Relaxed structures: Cmce Ta3I7(110) on P-3m1 HfS2(0001)

1 cell of Ta3I7(110) on 12 of HfS2(0001), with [1-10] along [1-210]; the film is strained by +3.6% and −0.2% in the plane and −1.0% along its normal. The learned potential PET-MAD placed the film on the substrate, for up to three pairs of terminations. DFT then relaxed up to 6 Å on each side of the interface, with the rest of the substrate held and the rest of the film rigid, and the same atoms of each slab alone.

The interface (48 Hf, 70 I, 96 S and 30 Ta atoms), relaxed in r2SCAN+rVV10:
244
Lattice="-5.4447 -9.4306 0 10.8895 -6.287 0 0 0 64.8" pbc="T T F"
S 1.813 -11.534 6.702
S 5.443 -11.534 6.702
S -3.631 -8.391 6.702
S -0.002 -8.391 6.702
S 3.628 -8.391 6.702
S 7.258 -8.391 6.702
S -1.817 -5.247 6.702
S 1.813 -5.247 6.702
S 5.443 -5.247 6.702
S 9.073 -5.247 6.702
S -0.002 -2.104 6.702
S 3.628 -2.104 6.702
Hf 3.624 -12.588 8.137
Hf -1.82 -9.444 8.137
Hf 1.809 -9.444 8.137
Hf 5.439 -9.444 8.137
Hf -3.635 -6.301 8.137
Hf -0.005 -6.301 8.137
Hf 3.624 -6.301 8.137
Hf 7.254 -6.301 8.137
Hf -1.82 -3.157 8.137
Hf 1.809 -3.157 8.137
Hf 5.439 -3.157 8.137
Hf -0.005 -0.014 8.137
S 5.441 -13.629 9.572
S -0.003 -10.486 9.572
S 3.626 -10.486 9.572
S 7.256 -10.486 9.572
S -1.818 -7.342 9.572
S 1.811 -7.342 9.572
S 5.441 -7.342 9.572
S 9.071 -7.342 9.572
S -0.003 -4.199 9.572
S 3.626 -4.199 9.572
S 7.256 -4.199 9.572
S 1.811 -1.055 9.572
S 1.815 -11.526 12.583
S 5.445 -11.526 12.583
S -3.63 -8.383 12.583
S 0 -8.383 12.583
S 3.63 -8.383 12.583
S 7.26 -8.383 12.583
S -1.815 -5.239 12.583
S 1.815 -5.239 12.583
S 5.445 -5.239 12.583
S 9.075 -5.239 12.583
S 0 -2.096 12.583
S 3.63 -2.096 12.583
Hf 3.63 -12.574 14.019
Hf -1.815 -9.431 14.019
Hf 1.815 -9.431 14.019
Hf 5.445 -9.431 14.019
Hf -3.63 -6.287 14.019
Hf 0 -6.287 14.019
Hf 3.63 -6.287 14.019
Hf 7.26 -6.287 14.019
Hf -1.815 -3.144 14.019
Hf 1.815 -3.143 14.019
Hf 5.445 -3.143 14.019
Hf 0 0 14.019
S 5.445 -13.622 15.455
S 0 -10.478 15.455
S 3.63 -10.478 15.455
S 7.26 -10.478 15.455
S -1.815 -7.335 15.455
S 1.815 -7.335 15.455
S 5.445 -7.335 15.455
S 9.075 -7.335 15.455
S 0 -4.191 15.455
S 3.63 -4.191 15.455
S 7.26 -4.191 15.455
S 1.815 -1.048 15.455
S 1.815 -11.526 18.468
S 5.445 -11.526 18.468
S -3.63 -8.383 18.468
S 0 -8.383 18.468
S 3.63 -8.383 18.468
S 7.26 -8.383 18.468
S -1.815 -5.239 18.468
S 1.815 -5.239 18.468
S 5.445 -5.239 18.468
S 9.075 -5.239 18.468
S 0 -2.096 18.468
S 3.63 -2.096 18.468
Hf 3.63 -12.574 19.904
Hf -1.815 -9.431 19.904
Hf 1.815 -9.431 19.904
Hf 5.445 -9.431 19.904
Hf -3.63 -6.287 19.904
Hf 0 -6.287 19.904
Hf 3.63 -6.287 19.904
Hf 7.26 -6.287 19.904
Hf -1.815 -3.144 19.904
Hf 1.815 -3.143 19.904
Hf 5.445 -3.143 19.904
Hf 0 0 19.904
S 5.445 -13.622 21.34
S 0 -10.478 21.34
S 3.63 -10.478 21.34
S 7.26 -10.478 21.34
S -1.815 -7.335 21.34
S 1.815 -7.335 21.34
S 5.445 -7.335 21.34
S 9.075 -7.335 21.34
S 0 -4.191 21.34
S 3.63 -4.191 21.34
S 7.26 -4.191 21.34
S 1.815 -1.048 21.34
S 1.836 -11.585 24.334
S -0.004 -8.432 24.32
S 3.657 -8.434 24.317
S -1.824 -5.271 24.339
S 1.823 -5.268 24.311
S 5.479 -5.276 24.333
S 0.004 -2.117 24.349
S 3.646 -2.122 24.338
S 5.456 -11.571 24.363
S -3.626 -8.418 24.365
S 7.27 -8.413 24.356
S 9.089 -5.277 24.37
Hf 1.827 -9.481 25.739
Hf 0.007 -6.327 25.736
Hf 3.647 -6.325 25.731
Hf 3.641 -12.614 25.811
Hf -1.803 -9.469 25.792
Hf 5.455 -9.47 25.791
Hf -3.619 -6.325 25.805
Hf 7.271 -6.321 25.806
Hf -1.807 -3.177 25.783
Hf 1.831 -3.179 25.759
Hf 5.457 -3.182 25.781
Hf 0.011 -0.036 25.809
S 5.459 -13.658 27.249
S 0.023 -10.515 27.215
S 3.629 -10.503 27.221
S 7.273 -10.509 27.235
S -1.781 -7.367 27.222
S 1.829 -7.387 27.151
S 5.434 -7.365 27.22
S 9.084 -7.379 27.243
S 0.018 -4.238 27.196
S 3.64 -4.239 27.187
S 7.26 -4.225 27.241
S 1.835 -1.101 27.233
I 1.799 -5.615 30.014
I 3.755 -2.426 30.824
I 5.359 -6.024 31.204
Ta 1.731 -3.814 32.126
I -1 -4.422 32.242
I 1.745 -12.327 32.289
Ta 2.892 -6.312 32.518
I 0.668 -8.031 32.603
Ta 4.559 -4.054 33.072
I 1.051 -1.36 33.312
I 4.168 -8.392 33.89
Ta 0.679 -5.68 34.182
I -0.886 -11.153 34.66
I -2.131 -7 34.797
Ta 2.349 -3.44 34.785
I 6.214 -5.287 34.979
I 5.02 -13.733 35.11
Ta 3.527 -6 35.255
I -0.161 -3.712 36.005
I 6.763 -10.403 36.147
I 1.306 -7.299 36.369
I 2.919 -10.994 36.501
Ta 6.782 -13.007 37.189
I 3.35 -4.058 37.308
I -3.379 -9.434 37.416
Ta 4.016 -13.291 37.709
I 4.765 -7.585 37.687
I 9.053 -6.684 37.706
Ta 5.035 -10.725 38.321
I -1.773 -6.058 38.593
I 1.517 -13.346 39.049
Ta 5.595 -14.967 39.326
Ta 6.615 -12.406 39.93
I 7.028 -9.581 39.939
I 0.42 -2.386 39.962
I 3.119 -9.967 40.226
I 1.837 -5.913 40.333
Ta 3.851 -12.686 40.451
I -3.165 -8.415 41.131
I 3.896 -2.689 41.346
I 9.301 -5.868 41.493
I 5.321 -6.296 41.715
Ta 1.622 -4 42.386
I 5.627 -11.908 42.505
I -1.11 -4.713 42.6
I 1.886 -12.43 42.883
I 0.52 -8.28 42.904
Ta 2.772 -6.525 42.911
Ta 4.494 -4.336 43.526
I 1.018 -1.636 43.772
I 3.976 -8.674 44.268
Ta 0.5 -5.98 44.516
I -0.975 -11.466 45.133
Ta 2.217 -3.792 45.123
I -2.333 -7.319 45.157
I 6.109 -5.606 45.435
I 4.813 -14.122 45.53
Ta 3.372 -6.313 45.652
I -0.332 -4.012 46.324
I 6.576 -10.735 46.545
I 1.099 -7.62 46.696
I 2.711 -11.33 46.913
Ta 6.586 -13.347 47.586
I 3.153 -4.399 47.706
I -3.575 -9.775 47.813
Ta 3.82 -13.631 48.107
I 4.569 -7.926 48.085
I 8.857 -7.024 48.103
Ta 4.838 -11.066 48.718
I -1.97 -6.399 48.99
I 6.765 -4.256 49.447
Ta 5.398 -15.308 49.724
Ta 6.419 -12.747 50.328
I 6.831 -9.922 50.337
I 0.224 -2.727 50.359
I 2.922 -10.307 50.623
I 1.64 -6.253 50.73
Ta 3.655 -13.026 50.848
I -3.362 -8.756 51.529
I 3.686 -3.009 51.676
I 9.11 -6.201 51.898
I 5.14 -6.599 52.055
Ta 1.433 -4.3 52.752
I 5.419 -12.291 52.924
I -1.261 -5.029 52.982
I 1.677 -12.738 53.263
I 0.421 -8.594 53.32
Ta 2.618 -6.838 53.288
Ta 4.315 -4.622 53.871
I 0.808 -1.938 54.136
I 3.899 -8.951 54.75
Ta 0.334 -6.284 54.926
I -1.174 -11.739 55.475
Ta 2.057 -4.056 55.505
I -2.289 -7.441 55.637
I 5.941 -5.897 55.845
Ta 3.2 -6.513 55.946
I -0.454 -4.289 56.752
I 1.121 -7.915 57.158
I 3.064 -4.748 58.122

The strained slab of Cmce Ta3I7(110) alone (70 I and 30 Ta atoms), relaxed in r2SCAN+rVV10:
100
Lattice="-5.4447 -9.4306 0 10.8895 -6.287 0 0 0 43.2" pbc="T T F"
I 1.937 -5.616 7.497
I 3.852 -2.435 8.448
I 5.452 -6.042 8.85
Ta 1.798 -3.843 9.679
I -0.934 -4.451 9.765
I 1.808 -12.337 9.97
I 0.714 -8.042 10.138
Ta 2.947 -6.335 10.076
Ta 4.605 -4.071 10.687
I 1.088 -1.393 10.864
I 4.19 -8.415 11.478
Ta 0.716 -5.699 11.726
I -0.869 -11.169 12.275
I -2.118 -7.012 12.353
Ta 2.368 -3.458 12.359
I 6.23 -5.31 12.608
I 5.025 -13.76 12.692
Ta 3.54 -6.022 12.831
I -0.154 -3.738 13.546
I 6.767 -10.429 13.732
I 1.31 -7.319 13.921
I 2.92 -11.02 14.082
Ta 6.782 -13.034 14.77
I 3.35 -4.085 14.889
I -3.379 -9.461 14.997
Ta 4.017 -13.318 15.291
I 4.766 -7.612 15.269
I 9.054 -6.71 15.287
Ta 5.035 -10.752 15.902
I -1.773 -6.085 16.174
I 1.517 -13.373 16.63
Ta 5.595 -14.994 16.907
Ta 6.616 -12.433 17.512
I 7.028 -9.608 17.52
I 0.42 -2.413 17.543
I 3.119 -9.994 17.807
I 1.837 -5.939 17.914
Ta 3.852 -12.713 18.032
I -3.165 -8.442 18.712
I 3.896 -2.716 18.927
I 9.301 -5.895 19.074
I 5.321 -6.323 19.296
Ta 1.623 -4.027 19.967
I 5.627 -11.935 20.086
I -1.11 -4.74 20.181
I 1.886 -12.456 20.464
I 0.52 -8.307 20.485
Ta 2.773 -6.552 20.493
Ta 4.494 -4.363 21.107
I 1.018 -1.663 21.353
I 3.976 -8.701 21.849
Ta 0.5 -6.007 22.097
I -0.974 -11.492 22.714
I -2.333 -7.346 22.738
Ta 2.217 -3.819 22.705
I 6.109 -5.633 23.016
I 4.813 -14.149 23.111
Ta 3.373 -6.34 23.233
I -0.332 -4.039 23.905
I 6.576 -10.762 24.126
I 1.1 -7.647 24.277
I 2.711 -11.357 24.494
Ta 6.586 -13.374 25.168
I 3.153 -4.426 25.287
I -3.575 -9.802 25.394
Ta 3.82 -13.658 25.688
I 4.569 -7.953 25.666
I 8.857 -7.051 25.685
Ta 4.838 -11.093 26.299
I -1.97 -6.426 26.571
I 6.765 -4.283 27.028
Ta 5.399 -15.335 27.305
Ta 6.419 -12.774 27.909
I 6.831 -9.949 27.918
I 0.224 -2.754 27.94
I 2.923 -10.334 28.204
I 1.641 -6.28 28.311
Ta 3.655 -13.053 28.429
I -3.361 -8.783 29.11
I 3.686 -3.036 29.257
I 9.111 -6.228 29.479
I 5.14 -6.626 29.636
Ta 1.433 -4.327 30.333
I 5.419 -12.318 30.505
I -1.261 -5.056 30.563
I 1.677 -12.765 30.844
I 0.421 -8.621 30.901
Ta 2.618 -6.865 30.869
Ta 4.315 -4.649 31.452
I 0.808 -1.965 31.718
I 3.899 -8.978 32.331
Ta 0.334 -6.311 32.507
I -1.174 -11.766 33.056
Ta 2.057 -4.083 33.086
I -2.289 -7.468 33.219
I 5.941 -5.924 33.426
Ta 3.2 -6.54 33.527
I -0.454 -4.316 34.334
I 1.121 -7.942 34.74
I 3.065 -4.775 35.703

The interface (48 Hf, 70 I, 96 S and 30 Ta atoms), relaxed in r2SCAN+rVV10:
244
Lattice="-5.4447 -9.4306 0 10.8895 -6.287 0 0 0 64.8" pbc="T T F"
S 1.813 -11.534 6.503
S 5.443 -11.534 6.503
S -3.631 -8.391 6.503
S -0.002 -8.391 6.503
S 3.628 -8.391 6.503
S 7.258 -8.391 6.503
S -1.817 -5.247 6.503
S 1.813 -5.247 6.503
S 5.443 -5.247 6.503
S 9.073 -5.247 6.503
S -0.002 -2.104 6.503
S 3.628 -2.104 6.503
Hf 3.624 -12.588 7.939
Hf -1.82 -9.444 7.939
Hf 1.809 -9.444 7.939
Hf 5.439 -9.444 7.939
Hf -3.635 -6.301 7.939
Hf -0.005 -6.301 7.939
Hf 3.624 -6.301 7.939
Hf 7.254 -6.301 7.939
Hf -1.82 -3.157 7.939
Hf 1.809 -3.157 7.939
Hf 5.439 -3.157 7.939
Hf -0.005 -0.014 7.939
S 5.441 -13.629 9.374
S -0.003 -10.486 9.374
S 3.626 -10.486 9.374
S 7.256 -10.486 9.374
S -1.818 -7.342 9.374
S 1.811 -7.342 9.374
S 5.441 -7.342 9.374
S 9.071 -7.342 9.374
S -0.003 -4.199 9.374
S 3.626 -4.199 9.374
S 7.256 -4.199 9.374
S 1.811 -1.055 9.374
S 1.815 -11.526 12.385
S 5.445 -11.526 12.385
S -3.63 -8.383 12.385
S 0 -8.383 12.385
S 3.63 -8.383 12.385
S 7.26 -8.383 12.385
S -1.815 -5.239 12.385
S 1.815 -5.239 12.385
S 5.445 -5.239 12.385
S 9.075 -5.239 12.385
S 0 -2.096 12.385
S 3.63 -2.096 12.385
Hf 3.63 -12.574 13.821
Hf -1.815 -9.431 13.821
Hf 1.815 -9.431 13.821
Hf 5.445 -9.431 13.821
Hf -3.63 -6.287 13.821
Hf 0 -6.287 13.821
Hf 3.63 -6.287 13.821
Hf 7.26 -6.287 13.821
Hf -1.815 -3.144 13.821
Hf 1.815 -3.143 13.821
Hf 5.445 -3.143 13.821
Hf 0 0 13.821
S 5.445 -13.622 15.257
S 0 -10.478 15.257
S 3.63 -10.478 15.257
S 7.26 -10.478 15.257
S -1.815 -7.335 15.257
S 1.815 -7.335 15.257
S 5.445 -7.335 15.257
S 9.075 -7.335 15.257
S 0 -4.191 15.257
S 3.63 -4.191 15.257
S 7.26 -4.191 15.257
S 1.815 -1.048 15.257
S 1.815 -11.526 18.27
S 5.445 -11.526 18.27
S -3.63 -8.383 18.27
S 0 -8.383 18.27
S 3.63 -8.383 18.27
S 7.26 -8.383 18.27
S -1.815 -5.239 18.27
S 1.815 -5.239 18.27
S 5.445 -5.239 18.27
S 9.075 -5.239 18.27
S 0 -2.096 18.27
S 3.63 -2.096 18.27
Hf 3.63 -12.574 19.706
Hf -1.815 -9.431 19.706
Hf 1.815 -9.431 19.706
Hf 5.445 -9.431 19.706
Hf -3.63 -6.287 19.706
Hf 0 -6.287 19.706
Hf 3.63 -6.287 19.706
Hf 7.26 -6.287 19.706
Hf -1.815 -3.144 19.706
Hf 1.815 -3.143 19.706
Hf 5.445 -3.143 19.706
Hf 0 0 19.706
S 5.445 -13.622 21.142
S 0 -10.478 21.142
S 3.63 -10.478 21.142
S 7.26 -10.478 21.142
S -1.815 -7.335 21.142
S 1.815 -7.335 21.142
S 5.445 -7.335 21.142
S 9.075 -7.335 21.142
S 0 -4.191 21.142
S 3.63 -4.191 21.142
S 7.26 -4.191 21.142
S 1.815 -1.048 21.142
S 3.653 -14.658 24.111
S -1.8 -11.505 24.144
S 1.825 -11.492 24.13
S 5.471 -11.5 24.115
S -3.593 -8.374 24.131
S 3.638 -8.368 24.142
S 7.279 -8.375 24.127
S -1.782 -5.22 24.14
S 1.826 -5.223 24.148
S 5.45 -5.222 24.127
S 0.023 -2.086 24.137
S 0.021 -8.365 24.158
Hf 3.653 -12.558 25.541
Hf 7.284 -6.268 25.547
Hf 0.024 -12.56 25.569
Hf -5.425 -9.409 25.564
Hf -1.795 -9.415 25.59
Hf 1.835 -9.417 25.596
Hf 5.465 -9.418 25.567
Hf -3.608 -6.27 25.558
Hf 0.017 -6.269 25.594
Hf 3.647 -6.271 25.57
Hf -1.797 -3.119 25.582
Hf 1.832 -3.122 25.582
S 1.847 -13.605 26.977
S 5.466 -13.598 26.97
S -3.619 -10.458 27.025
S 0.019 -10.472 27.032
S 3.657 -10.477 27.014
S 7.276 -10.464 27.01
S -1.804 -7.314 27.024
S 1.841 -7.317 27.034
S 5.471 -7.32 26.996
S 9.088 -7.304 27.002
S 0.018 -4.168 27.028
S 3.652 -4.173 27.015
I 3.929 -14.189 30.007
I 5.615 -5.289 30.013
I 1.817 -11.259 30.984
I 3.51 -2.408 31.254
Ta 7.334 -4.498 32.084
I 8.037 -7.196 32.386
Ta 4.506 -4.78 32.516
I 4.148 -7.57 32.588
Ta 0.145 -11.748 33.152
I 4.225 -13.207 33.515
I 2.051 -4.707 33.882
Ta 6.135 -6.355 34.223
I 2.046 -10.364 34.691
Ta 1.784 -13.222 34.84
I 6.355 -9.464 34.861
I -1.768 -10.748 34.954
I -3.049 -6.621 35.148
Ta 4.422 -4.061 35.269
I 8.229 -6.1 36.082
I -1.029 -3.447 36.18
I 4.387 -6.626 36.39
I 0.391 -7.071 36.551
Ta 7.592 -11.013 37.227
I 0.723 -12.655 37.347
I 4.877 -11.74 37.454
I -4.402 -9.028 37.745
Ta -2.161 -7.263 37.748
I 2.406 -3.762 37.726
Ta -0.448 -5.099 38.359
I 6.997 -8.661 38.631
I -0.959 -9.456 39.088
Ta 6.487 -13.021 39.365
I 3.636 -14.356 40
Ta 8.195 -10.857 39.969
I -0.454 -2.8 39.978
I 1.167 -6.378 40.264
I 5.319 -5.462 40.371
Ta -1.554 -7.104 40.489
I 5.652 -11.045 41.17
I 1.636 -11.498 41.384
I -3.819 -8.406 41.532
I 3.245 -2.636 41.753
Ta 7.082 -4.691 42.424
I -1.769 -5.177 42.544
I 7.831 -7.414 42.638
I -0.35 -8.678 42.921
I 3.927 -7.786 42.943
Ta 4.321 -4.958 42.95
Ta -0.089 -11.803 43.565
I 3.987 -13.463 43.81
I 1.858 -4.99 44.306
Ta 5.929 -6.653 44.554
I 1.915 -10.673 45.171
I 6.186 -9.776 45.195
Ta 6.965 -4.072 45.162
I -1.997 -11.04 45.473
I -3.279 -6.989 45.569
Ta 4.204 -4.332 45.69
I 8.049 -6.39 46.362
I -1.227 -3.769 46.584
I 4.208 -6.954 46.734
I 0.19 -7.414 46.951
Ta 7.395 -11.354 47.625
I 5.972 -3.565 47.744
I 4.68 -12.08 47.852
I -4.599 -9.369 48.142
Ta -2.357 -7.604 48.145
I 2.209 -4.102 48.123
Ta -0.645 -5.439 48.756
I 6.801 -9.002 49.028
I -1.156 -9.796 49.485
Ta 6.291 -13.362 49.762
Ta 7.999 -11.198 50.366
I 8.884 -5.266 50.397
I -0.651 -3.141 50.375
I 0.97 -6.719 50.661
I 5.122 -5.802 50.768
Ta -1.751 -7.444 50.887
I 5.456 -11.385 51.567
I 1.452 -11.819 51.715
I -4.014 -8.737 51.937
I 3.066 -2.939 52.091
Ta 6.918 -4.975 52.786
I -1.978 -5.541 52.966
I 7.634 -7.736 53.088
I -0.51 -8.994 53.276
Ta 4.128 -5.238 53.328
I 3.829 -8.115 53.405
Ta -0.271 -12.1 53.916
I 3.823 -13.76 54.188
I 1.682 -5.272 54.677
Ta 5.752 -6.763 54.928
I 1.739 -10.939 55.517
Ta 6.801 -4.305 55.553
I -2.147 -11.302 55.818
Ta 4.003 -4.575 56.112
I 7.873 -6.704 56.757
I 4.108 -7.277 57.113
I 5.822 -3.819 58.134
I 2.087 -4.378 58.328

The strained slab of Cmce Ta3I7(110) alone (70 I and 30 Ta atoms), relaxed in r2SCAN+rVV10:
100
Lattice="-5.4447 -9.4306 0 10.8895 -6.287 0 0 0 43.2" pbc="T T F"
I 3.732 -14.079 7.363
I 5.473 -5.196 7.512
I 1.722 -11.172 8.553
I 3.413 -2.335 8.895
Ta 7.259 -4.441 9.569
I 7.979 -7.135 9.84
I 4.106 -7.531 10.132
Ta 4.45 -4.736 10.067
Ta 0.099 -11.709 10.729
I 4.177 -13.175 10.954
I 2.024 -4.69 11.475
Ta 6.116 -6.324 11.732
I 2.037 -10.349 12.252
Ta 1.771 -13.204 12.356
I 6.372 -9.45 12.382
I -1.782 -10.731 12.569
I -3.05 -6.622 12.692
Ta 4.414 -4.051 12.83
I 8.246 -6.088 13.559
I -1.023 -3.445 13.729
I 4.405 -6.623 13.929
I 0.398 -7.074 14.096
Ta 7.602 -11.015 14.77
I 0.733 -12.657 14.889
I 4.886 -11.742 14.997
I -4.392 -9.03 15.287
Ta -2.151 -7.265 15.291
I 2.416 -3.764 15.269
Ta -0.438 -5.101 15.902
I 7.007 -8.663 16.174
I -0.95 -9.458 16.631
Ta 6.497 -13.023 16.908
I 3.646 -14.358 17.543
Ta 8.205 -10.859 17.512
I -0.444 -2.802 17.521
I 1.176 -6.38 17.807
I 5.328 -5.464 17.914
Ta -1.545 -7.106 18.032
I 5.662 -11.047 18.712
I 1.646 -11.499 18.927
I -3.809 -8.408 19.075
I 3.254 -2.638 19.296
Ta 7.091 -4.693 19.967
I -1.759 -5.179 20.087
I 7.841 -7.416 20.181
I -0.34 -8.68 20.464
I 3.937 -7.788 20.485
Ta 4.33 -4.96 20.493
Ta -0.08 -11.805 21.107
I 3.996 -13.465 21.353
I 1.867 -4.992 21.849
Ta 5.939 -6.655 22.098
I 1.925 -10.675 22.714
I 6.196 -9.778 22.738
Ta 6.975 -4.074 22.705
I -1.987 -11.041 23.016
I -3.27 -6.991 23.111
Ta 4.214 -4.334 23.233
I 8.058 -6.392 23.905
I -1.217 -3.771 24.127
I 4.218 -6.956 24.277
I 0.2 -7.416 24.494
Ta 7.405 -11.356 25.168
I 5.981 -3.567 25.287
I 4.69 -12.082 25.395
I -4.589 -9.371 25.685
Ta -2.348 -7.606 25.688
I 2.219 -4.104 25.666
Ta -0.635 -5.441 26.299
I 6.811 -9.004 26.571
I -1.146 -9.798 27.028
Ta 6.301 -13.364 27.305
Ta 8.008 -11.2 27.909
I 8.894 -5.268 27.94
I -0.641 -3.143 27.918
I 0.98 -6.721 28.204
I 5.132 -5.804 28.311
Ta -1.741 -7.446 28.43
I 5.466 -11.387 29.11
I 1.462 -11.821 29.258
I -4.004 -8.739 29.48
I 3.075 -2.941 29.634
Ta 6.927 -4.977 30.329
I -1.969 -5.543 30.509
I 7.643 -7.738 30.631
I -0.5 -8.996 30.819
I 3.839 -8.117 30.948
Ta 4.138 -5.24 30.871
Ta -0.261 -12.102 31.459
I 3.833 -13.762 31.731
I 1.692 -5.274 32.22
Ta 5.761 -6.765 32.471
I 1.749 -10.941 33.06
Ta 6.811 -4.307 33.096
I -2.138 -11.303 33.361
Ta 4.013 -4.577 33.655
I 7.882 -6.706 34.3
I 4.118 -7.279 34.656
I 5.832 -3.821 35.677
I 2.097 -4.38 35.871
